Relaxed crystal structures

PtTcF6 (C2/m), relaxed in r2SCAN:
{"group": "C2/m", "cell": {"a": 9.657, "b": 5.501, "c": 4.675, "beta": 108.15}, "sites": [["Pt", "2a", 0, 0, 0], ["Tc", "2d", 0, 0.5, 0.5], ["F", "4i", 0.3357, 0, 0.1522], ["F", "8j", 0.0908, 0.2438, 0.3194]]}
